Relaxed surfaces of Hg3Hf5N3 (P3m1)

Miller indices refer to the conventional cell with roughly a = 3.2 Å, c = 19.8 Å. A slab's termination, or an adsorbate's site, needn't be the most stable one. Unless it was free, the lattice is the bulk crystal's, which may come from another functional.

A (0001) slab (5 Hf, 3 Hg and 3 N atoms), relaxed in r2SCAN with the first 6 atoms held:
11
Lattice="3.22 0 0 -1.61 2.7886 0 0 0 32.3089" pbc="T T F"
Hf 0 0 12.366
N 0 1.859 13.72
Hf 1.61 0.93 15.059
N 0 0 16.294
Hf 0 1.859 17.568
Hg 1.61 0.93 19.985
Hg 0 0 7.492
Hf 0 1.859 9.86
N 1.61 0.93 11.127
Hf 0 0 22.403
Hg 0 1.859 24.756
